Relaxed crystal structures

Y3Mn2Co13 (Cmmm), relaxed in r2SCAN:
{"group": "Cmmm", "cell": {"a": 4.866, "b": 8.918, "c": 11.833}, "sites": [["Y", "2a", 0, 0, 0], ["Y", "4k", 0, 0, 0.338], ["Mn", "4l", 0, 0.5, 0.1663], ["Co", "2c", 0.5, 0, 0.5], ["Co", "4f", 0.25, 0.25, 0.5], ["Co", "8m", 0.25, 0.25, 0.1697], ["Co", "4i", 0, 0.3236, 0], ["Co", "8n", 0, 0.3313, 0.337]]}
